Relaxed structures: Pm-3m MgPd(111) on P63/mmc Ti3Al(0001)

7 cells of MgPd(111) on 4 of Ti3Al(0001), with [3-1-2] along [11-20]; the film is strained by −2.4% and −2.4% in the plane and +1.8% along its normal. The learned potential PET-MAD placed the film on the substrate, for up to three pairs of terminations. DFT then relaxed up to 6 Å on each side of the interface, with the rest of the substrate held and the rest of the film rigid, and the same atoms of each slab alone.

The interface (20 Al, 49 Mg, 49 Pd and 60 Ti atoms), relaxed in r2SCAN+rVV10:
178
Lattice="11.4809 0 0 -5.7405 9.9428 0 0 0 38.4" pbc="T T F"
Al -0.004 3.312 7.659
Al 5.736 3.312 7.659
Al -2.874 8.283 7.659
Al 2.866 8.283 7.659
Ti 1.517 0.874 7.766
Ti 4.214 0.877 7.759
Ti 7.257 0.874 7.766
Ti 9.955 0.877 7.759
Ti 2.867 3.208 7.762
Ti 8.607 3.208 7.762
Ti -1.353 5.845 7.766
Ti 1.344 5.848 7.759
Ti 4.387 5.845 7.766
Ti 7.085 5.848 7.759
Ti -0.003 8.179 7.762
Ti 5.737 8.179 7.762
Ti 0.002 1.684 9.988
Al 2.871 1.658 10.044
Ti 5.742 1.684 9.988
Al 8.611 1.658 10.044
Ti -1.413 4.133 9.99
Ti 1.416 4.131 9.987
Ti 4.328 4.133 9.99
Ti 7.156 4.131 9.987
Al 0.001 6.63 10.044
Al 5.741 6.63 10.044
Ti -2.869 6.656 9.988
Ti 2.872 6.656 9.988
Ti -4.283 9.104 9.99
Ti -1.455 9.103 9.987
Ti 1.457 9.104 9.99
Ti 4.286 9.103 9.987
Ti 1.465 0.846 12.329
Ti 4.276 0.846 12.329
Ti 7.205 0.846 12.329
Ti 10.016 0.846 12.329
Al 0 3.314 12.329
Ti 2.87 3.28 12.329
Al 5.741 3.314 12.329
Ti 8.611 3.28 12.329
Ti -1.405 5.817 12.329
Ti 1.405 5.817 12.329
Ti 4.335 5.817 12.329
Ti 7.146 5.817 12.329
Al -2.87 8.286 12.329
Ti 0 8.251 12.329
Al 2.87 8.286 12.329
Ti 5.741 8.251 12.329
Ti 0.015 1.65 14.646
Al 2.868 1.658 14.645
Ti 5.7 1.679 14.613
Al 8.63 1.678 14.622
Ti 1.433 4.105 14.61
Ti 4.291 4.136 14.643
Al -0.028 6.637 14.621
Al 5.744 6.602 14.619
Ti -4.27 9.134 14.609
Ti -1.437 9.136 14.648
Ti -1.412 4.15 14.666
Ti 7.171 4.118 14.67
Ti -2.891 6.646 14.668
Ti 2.908 6.698 14.691
Ti 1.474 9.046 14.691
Ti 4.227 9.116 14.692
Ti 7.144 0.859 16.754
Al -0.001 3.337 16.809
Al 5.755 3.307 16.812
Ti 1.421 5.762 16.757
Al -2.895 8.272 16.81
Ti 5.78 8.295 16.754
Ti 10.032 0.881 16.919
Ti 4.346 5.787 16.917
Ti -0.037 8.253 16.915
Ti 1.534 0.786 16.968
Ti 4.284 0.938 16.973
Ti 2.784 3.244 16.967
Ti 8.661 3.244 16.984
Ti 7.08 5.806 16.977
Ti -1.396 5.876 16.977
Al 2.869 8.288 17.356
Pd 8.165 0.686 18.937
Pd 0.352 2.08 18.896
Pd 4.481 3.619 18.897
Pd 1.026 6.74 18.936
Pd 5.105 7.488 18.937
Pd -1.985 9.201 18.894
Pd 8.579 4.972 18.958
Mg -0.353 4.53 19.54
Mg -3.776 7.395 19.547
Mg 2.865 1.647 19.634
Mg 6.947 2.985 19.552
Mg 10.458 0.039 19.731
Mg 3.389 5.827 19.726
Mg 0.461 9.051 19.734
Pd 9.457 2.6 20.578
Pd 6.115 5.416 20.579
Pd -1.26 6.894 20.58
Pd 5.285 1.273 20.706
Pd 1.974 3.941 20.696
Pd 2.856 8.283 20.672
Pd -4.425 9.691 20.701
Mg 7.809 0.746 21.612
Mg 0.371 2.086 21.599
Mg 4.476 3.591 21.599
Mg 8.594 4.967 21.584
Mg 1.169 6.394 21.61
Mg 5.333 7.763 21.613
Mg -2.015 9.223 21.597
Pd 6.943 3.091 22.445
Pd -0.43 4.475 22.436
Pd -3.683 7.339 22.442
Pd 10.247 0.205 22.495
Pd 2.859 1.65 22.48
Pd 3.645 5.918 22.494
Pd 0.416 8.778 22.496
Mg 5.325 1.194 23.413
Mg 9.414 2.603 23.376
Mg 2.025 4.016 23.415
Mg 6.143 5.446 23.375
Mg -1.241 6.854 23.376
Mg 2.86 8.28 23.399
Mg -4.513 9.69 23.416
Pd 7.781 0.705 24.332
Pd 0.4 2.126 24.332
Pd 4.501 3.546 24.332
Pd 8.601 4.966 24.332
Pd 1.22 6.387 24.332
Pd 5.321 7.807 24.332
Pd -2.06 9.227 24.332
Mg 10.241 0.232 25.256
Mg 2.861 1.652 25.256
Mg 6.961 3.072 25.256
Mg -0.42 4.493 25.256
Mg 3.681 5.913 25.256
Mg -3.7 7.334 25.256
Mg 0.4 8.754 25.256
Pd 5.32 1.18 26.161
Pd 9.421 2.6 26.161
Pd 2.04 4.021 26.161
Pd 6.141 5.441 26.161
Pd -1.24 6.861 26.161
Pd 2.86 8.282 26.161
Pd -4.52 9.702 26.161
Mg 7.781 0.706 27.056
Mg 0.4 2.127 27.056
Mg 4.501 3.547 27.056
Mg 8.601 4.968 27.056
Mg 1.22 6.388 27.056
Mg 5.321 7.808 27.056
Mg -2.06 9.229 27.056
Pd 10.24 0.234 27.99
Pd 2.859 1.654 27.99
Pd 6.96 3.075 27.99
Pd -0.421 4.495 27.99
Pd 3.679 5.916 27.99
Pd -3.701 7.336 27.99
Pd 0.399 8.756 27.99
Mg 5.319 1.182 28.95
Mg 9.419 2.602 28.95
Mg 2.038 4.023 28.95
Mg 6.139 5.443 28.95
Mg -1.242 6.863 28.95
Mg 2.858 8.284 28.95
Mg -4.522 9.704 28.95
Pd 7.778 0.708 29.716
Pd 0.397 2.129 29.716
Pd 4.498 3.549 29.716
Pd 8.598 4.969 29.716
Pd 1.217 6.39 29.716
Pd 5.318 7.81 29.716
Pd -2.063 9.23 29.716
Mg 10.237 0.236 30.794
Mg 2.856 1.656 30.794
Mg 6.956 3.076 30.794
Mg -0.424 4.497 30.794
Mg 3.676 5.917 30.794
Mg -3.705 7.338 30.794
Mg 0.396 8.758 30.794

The strained slab of Pm-3m MgPd(111) alone (49 Mg and 49 Pd atoms), relaxed in r2SCAN+rVV10:
98
Lattice="11.4809 0 0 -5.7405 9.9428 0 0 0 25.6" pbc="T T F"
Pd 7.767 0.706 6.915
Pd 0.386 2.127 6.915
Pd 4.487 3.547 6.915
Pd 8.587 4.967 6.915
Pd 1.206 6.388 6.915
Pd 5.307 7.808 6.915
Pd -2.074 9.229 6.915
Mg 10.228 0.231 7.507
Mg 2.848 1.652 7.507
Mg 6.948 3.072 7.507
Mg -0.433 4.492 7.507
Mg 3.668 5.913 7.507
Mg -3.713 7.333 7.507
Mg 0.388 8.754 7.507
Pd 5.309 1.179 8.504
Pd 9.409 2.599 8.504
Pd 2.028 4.02 8.504
Pd 6.128 5.44 8.504
Pd -1.252 6.861 8.504
Pd 2.848 8.281 8.504
Pd -4.532 9.701 8.504
Mg 7.767 0.703 9.452
Mg 0.387 2.123 9.452
Mg 4.487 3.544 9.452
Mg 8.587 4.964 9.452
Mg 1.207 6.385 9.452
Mg 5.307 7.805 9.452
Mg -2.074 9.225 9.452
Pd 10.229 0.227 10.383
Pd 2.848 1.647 10.383
Pd 6.949 3.067 10.383
Pd -0.432 4.488 10.383
Pd 3.668 5.908 10.383
Pd -3.712 7.329 10.383
Pd 0.388 8.749 10.383
Mg 5.309 1.178 11.264
Mg 9.409 2.599 11.264
Mg 2.028 4.019 11.264
Mg 6.129 5.44 11.264
Mg -1.252 6.86 11.264
Mg 2.848 8.28 11.264
Mg -4.532 9.701 11.264
Pd 7.769 0.706 12.206
Pd 0.388 2.127 12.206
Pd 4.489 3.547 12.206
Pd 8.589 4.968 12.206
Pd 1.208 6.388 12.206
Pd 5.309 7.808 12.206
Pd -2.072 9.229 12.206
Mg 10.229 0.233 13.129
Mg 2.848 1.653 13.129
Mg 6.949 3.074 13.129
Mg -0.432 4.494 13.129
Mg 3.668 5.915 13.129
Mg -3.712 7.335 13.129
Mg 0.388 8.755 13.129
Pd 5.308 1.181 14.034
Pd 9.409 2.601 14.034
Pd 2.028 4.022 14.034
Pd 6.128 5.442 14.034
Pd -1.252 6.863 14.034
Pd 2.848 8.283 14.034
Pd -4.533 9.703 14.034
Mg 7.769 0.708 14.929
Mg 0.388 2.128 14.929
Mg 4.488 3.548 14.929
Mg 8.589 4.969 14.929
Mg 1.208 6.389 14.929
Mg 5.308 7.81 14.929
Mg -2.072 9.23 14.929
Pd 10.228 0.235 15.864
Pd 2.847 1.656 15.864
Pd 6.948 3.076 15.864
Pd -0.433 4.497 15.864
Pd 3.667 5.917 15.864
Pd -3.713 7.337 15.864
Pd 0.387 8.758 15.864
Mg 5.306 1.183 16.823
Mg 9.407 2.604 16.823
Mg 2.026 4.024 16.823
Mg 6.127 5.444 16.823
Mg -1.254 6.865 16.823
Mg 2.846 8.285 16.823
Mg -4.534 9.706 16.823
Pd 7.766 0.71 17.589
Pd 0.385 2.13 17.589
Pd 4.486 3.55 17.589
Pd 8.586 4.971 17.589
Pd 1.205 6.391 17.589
Pd 5.306 7.811 17.589
Pd -2.075 9.232 17.589
Mg 10.225 0.237 18.667
Mg 2.844 1.657 18.667
Mg 6.944 3.078 18.667
Mg -0.436 4.498 18.667
Mg 3.664 5.919 18.667
Mg -3.717 7.339 18.667
Mg 0.384 8.759 18.667

The interface (20 Al, 49 Mg, 49 Pd and 60 Ti atoms), relaxed in r2SCAN+rVV10:
178
Lattice="11.4809 0 0 -5.7405 9.9428 0 0 0 38.4" pbc="T T F"
Al -0.004 3.312 7.659
Al 5.736 3.312 7.659
Al -2.874 8.283 7.659
Al 2.866 8.283 7.659
Ti 1.517 0.874 7.765
Ti 4.214 0.877 7.758
Ti 7.257 0.874 7.765
Ti 9.955 0.877 7.758
Ti 2.867 3.208 7.762
Ti 8.607 3.208 7.762
Ti -1.353 5.845 7.765
Ti 1.344 5.848 7.758
Ti 4.387 5.845 7.765
Ti 7.085 5.848 7.758
Ti -0.003 8.179 7.762
Ti 5.737 8.179 7.762
Ti 0.002 1.684 9.988
Al 2.871 1.658 10.044
Ti 5.742 1.684 9.988
Al 8.611 1.658 10.044
Ti -1.413 4.133 9.989
Ti 1.416 4.131 9.987
Ti 4.328 4.133 9.989
Ti 7.156 4.131 9.987
Al 0.001 6.63 10.044
Al 5.741 6.63 10.044
Ti -2.869 6.656 9.988
Ti 2.872 6.656 9.988
Ti -4.283 9.104 9.989
Ti -1.455 9.103 9.987
Ti 1.457 9.104 9.989
Ti 4.286 9.103 9.987
Ti 1.465 0.846 12.329
Ti 4.276 0.846 12.329
Ti 7.205 0.846 12.329
Ti 10.016 0.846 12.329
Al 0 3.314 12.329
Ti 2.87 3.28 12.329
Al 5.741 3.314 12.329
Ti 8.611 3.28 12.329
Ti -1.405 5.817 12.329
Ti 1.405 5.817 12.329
Ti 4.335 5.817 12.329
Ti 7.146 5.817 12.329
Al -2.87 8.286 12.329
Ti 0 8.251 12.329
Al 2.87 8.286 12.329
Ti 5.741 8.251 12.329
Al 8.626 1.631 14.629
Al 2.849 1.677 14.603
Ti 5.78 1.716 14.649
Ti 7.128 4.122 14.645
Ti -1.372 4.165 14.644
Al 5.728 6.629 14.621
Ti 2.86 6.657 14.633
Ti -4.281 9.098 14.63
Ti -1.443 9.065 14.594
Ti 4.291 9.128 14.644
Ti -0.028 1.688 14.66
Ti 4.34 4.096 14.69
Ti 1.453 4.155 14.698
Ti -2.829 6.619 14.652
Al 0.017 6.628 14.661
Ti 1.408 9.098 14.677
Ti 4.299 0.762 16.695
Ti 8.656 3.327 16.776
Ti 7.184 5.816 16.83
Al -2.906 8.295 16.807
Al 2.929 8.309 16.823
Ti 1.475 0.86 16.899
Ti 7.173 0.866 16.904
Al 0.02 3.273 16.886
Ti 4.25 5.773 16.888
Ti 5.752 8.221 16.907
Ti 10.025 0.827 17.011
Ti 2.975 3.205 17.005
Ti -1.292 5.756 17.002
Ti 1.431 5.977 17.01
Ti -0.142 8.214 17.004
Al 5.79 3.346 17.117
Pd -2.855 9.705 18.917
Pd 8.062 4.707 19.021
Pd 4.248 7.911 19.033
Mg 4.677 1.623 19.236
Mg 8.287 2.214 19.206
Pd -0.617 2.362 19.201
Mg 1.145 4.237 19.222
Mg -2.477 7.116 19.242
Mg 1.759 8.671 19.203
Mg 5.683 5.747 19.291
Mg -5.463 9.85 19.346
Pd 3.74 4.059 19.416
Pd 0.127 6.622 19.524
Pd 6.754 0.807 20.465
Mg 2.006 1.857 20.726
Mg 2.771 6.219 20.729
Mg -1.39 4.661 20.773
Mg -0.752 8.922 20.809
Mg 9.391 0.292 20.939
Mg 6.091 3.389 20.971
Mg 6.803 7.668 21.042
Pd 1.115 4.26 21.835
Pd 4.407 1.42 21.932
Pd 8.515 2.754 21.869
Pd 5.184 5.701 21.913
Pd -2.206 7.053 21.909
Pd 1.863 8.472 21.91
Pd 0.319 0.05 21.987
Mg -0.507 2.387 22.66
Mg 3.557 3.79 22.656
Mg 7.666 5.172 22.702
Mg 0.262 6.582 22.656
Mg 4.36 8.042 22.747
Mg -2.981 9.47 22.735
Mg 6.858 0.93 22.945
Pd 9.339 0.471 23.72
Pd 1.944 1.904 23.662
Pd 6.011 3.328 23.736
Pd -1.362 4.704 23.669
Pd 2.722 6.138 23.659
Pd 6.846 7.555 23.725
Pd -0.547 8.951 23.692
Mg 4.387 1.405 24.627
Mg 8.488 2.826 24.627
Mg 1.107 4.246 24.627
Mg 5.207 5.666 24.627
Mg -2.173 7.087 24.627
Mg 1.927 8.507 24.627
Mg -5.454 9.928 24.627
Pd 6.847 0.932 25.55
Pd -0.533 2.352 25.55
Pd 3.567 3.773 25.55
Pd 7.667 5.193 25.55
Pd 0.287 6.613 25.55
Pd 4.387 8.034 25.55
Pd -2.993 9.454 25.55
Mg 9.308 0.458 26.468
Mg 1.927 1.879 26.468
Mg 6.027 3.299 26.468
Mg -1.353 4.72 26.468
Mg 2.747 6.14 26.468
Mg 6.847 7.56 26.468
Mg -0.533 8.981 26.468
Pd 4.386 1.406 27.353
Pd 8.486 2.827 27.353
Pd 1.106 4.247 27.353
Pd 5.206 5.668 27.353
Pd -2.174 7.088 27.353
Pd 1.926 8.508 27.353
Pd -5.455 9.929 27.353
Mg 6.846 0.933 28.27
Mg -0.534 2.353 28.27
Mg 3.566 3.774 28.27
Mg 7.666 5.194 28.27
Mg 0.286 6.615 28.27
Mg 4.386 8.035 28.27
Mg -2.995 9.455 28.27
Pd 9.305 0.461 29.233
Pd 1.925 1.882 29.233
Pd 6.025 3.302 29.233
Pd -1.356 4.722 29.233
Pd 2.745 6.143 29.233
Pd 6.845 7.563 29.233
Pd -0.535 8.984 29.233
Mg 4.384 1.408 30.16
Mg 8.485 2.829 30.16
Mg 1.104 4.249 30.16
Mg 5.204 5.67 30.16
Mg -2.176 7.09 30.16
Mg 1.924 8.51 30.16
Mg -5.456 9.931 30.16
Pd 6.844 0.934 30.819
Pd -0.537 2.355 30.819
Pd 3.564 3.775 30.819
Pd 7.664 5.195 30.819
Pd 0.284 6.616 30.819
Pd 4.384 8.036 30.819
Pd -2.997 9.456 30.819

The strained slab of Pm-3m MgPd(111) alone (49 Mg and 49 Pd atoms), relaxed in r2SCAN+rVV10:
98
Lattice="11.4809 0 0 -5.7405 9.9428 0 0 0 25.6" pbc="T T F"
Mg 4.387 1.413 6.932
Mg 8.486 2.832 6.933
Mg 1.107 4.253 6.933
Mg 5.206 5.674 6.933
Mg -2.174 7.095 6.933
Mg 1.927 8.515 6.932
Mg -5.455 9.935 6.933
Pd 6.849 0.94 7.967
Pd -0.532 2.36 7.967
Pd 3.569 3.781 7.967
Pd 7.669 5.201 7.966
Pd 0.288 6.622 7.967
Pd 4.389 8.042 7.967
Pd -2.992 9.463 7.967
Mg 9.307 0.466 8.741
Mg 1.927 1.887 8.741
Mg 6.027 3.307 8.741
Mg -1.354 4.727 8.739
Mg 2.747 6.148 8.741
Mg 6.847 7.568 8.741
Mg -0.534 8.989 8.741
Pd 4.384 1.412 9.727
Pd 8.485 2.832 9.727
Pd 1.104 4.253 9.727
Pd 5.204 5.673 9.727
Pd -2.176 7.093 9.726
Pd 1.924 8.514 9.727
Pd -5.456 9.934 9.727
Mg 6.848 0.939 10.643
Mg -0.533 2.36 10.643
Mg 3.567 3.78 10.643
Mg 7.668 5.2 10.643
Mg 0.287 6.621 10.643
Mg 4.387 8.041 10.643
Mg -2.993 9.461 10.643
Pd 9.308 0.465 11.546
Pd 1.927 1.886 11.546
Pd 6.027 3.306 11.546
Pd -1.353 4.726 11.546
Pd 2.747 6.147 11.546
Pd 6.848 7.567 11.546
Pd -0.533 8.988 11.546
Mg 4.386 1.412 12.472
Mg 8.486 2.833 12.472
Mg 1.106 4.253 12.472
Mg 5.206 5.673 12.472
Mg -2.175 7.094 12.472
Mg 1.926 8.514 12.472
Mg -5.455 9.935 12.472
Pd 6.846 0.939 13.396
Pd -0.535 2.359 13.396
Pd 3.566 3.78 13.396
Pd 7.666 5.2 13.396
Pd 0.286 6.621 13.396
Pd 4.386 8.041 13.396
Pd -2.995 9.461 13.396
Mg 9.306 0.466 14.314
Mg 1.926 1.886 14.314
Mg 6.026 3.306 14.314
Mg -1.355 4.727 14.314
Mg 2.746 6.147 14.314
Mg 6.846 7.567 14.314
Mg -0.535 8.988 14.314
Pd 4.385 1.414 15.199
Pd 8.485 2.834 15.199
Pd 1.105 4.254 15.199
Pd 5.205 5.675 15.199
Pd -2.176 7.095 15.199
Pd 1.925 8.515 15.199
Pd -5.456 9.936 15.199
Mg 6.845 0.94 16.115
Mg -0.536 2.361 16.115
Mg 3.565 3.781 16.115
Mg 7.665 5.201 16.115
Mg 0.284 6.622 16.115
Mg 4.385 8.042 16.115
Mg -2.996 9.463 16.115
Pd 9.304 0.468 17.079
Pd 1.924 1.889 17.079
Pd 6.024 3.309 17.079
Pd -1.357 4.729 17.079
Pd 2.744 6.15 17.079
Pd 6.844 7.57 17.079
Pd -0.537 8.991 17.079
Mg 4.383 1.416 18.006
Mg 8.483 2.836 18.006
Mg 1.103 4.256 18.006
Mg 5.203 5.677 18.006
Mg -2.178 7.097 18.006
Mg 1.923 8.518 18.006
Mg -5.458 9.938 18.006
Pd 6.843 0.941 18.665
Pd -0.538 2.362 18.665
Pd 3.562 3.782 18.665
Pd 7.663 5.202 18.665
Pd 0.282 6.623 18.665
Pd 4.383 8.043 18.665
Pd -2.998 9.463 18.665
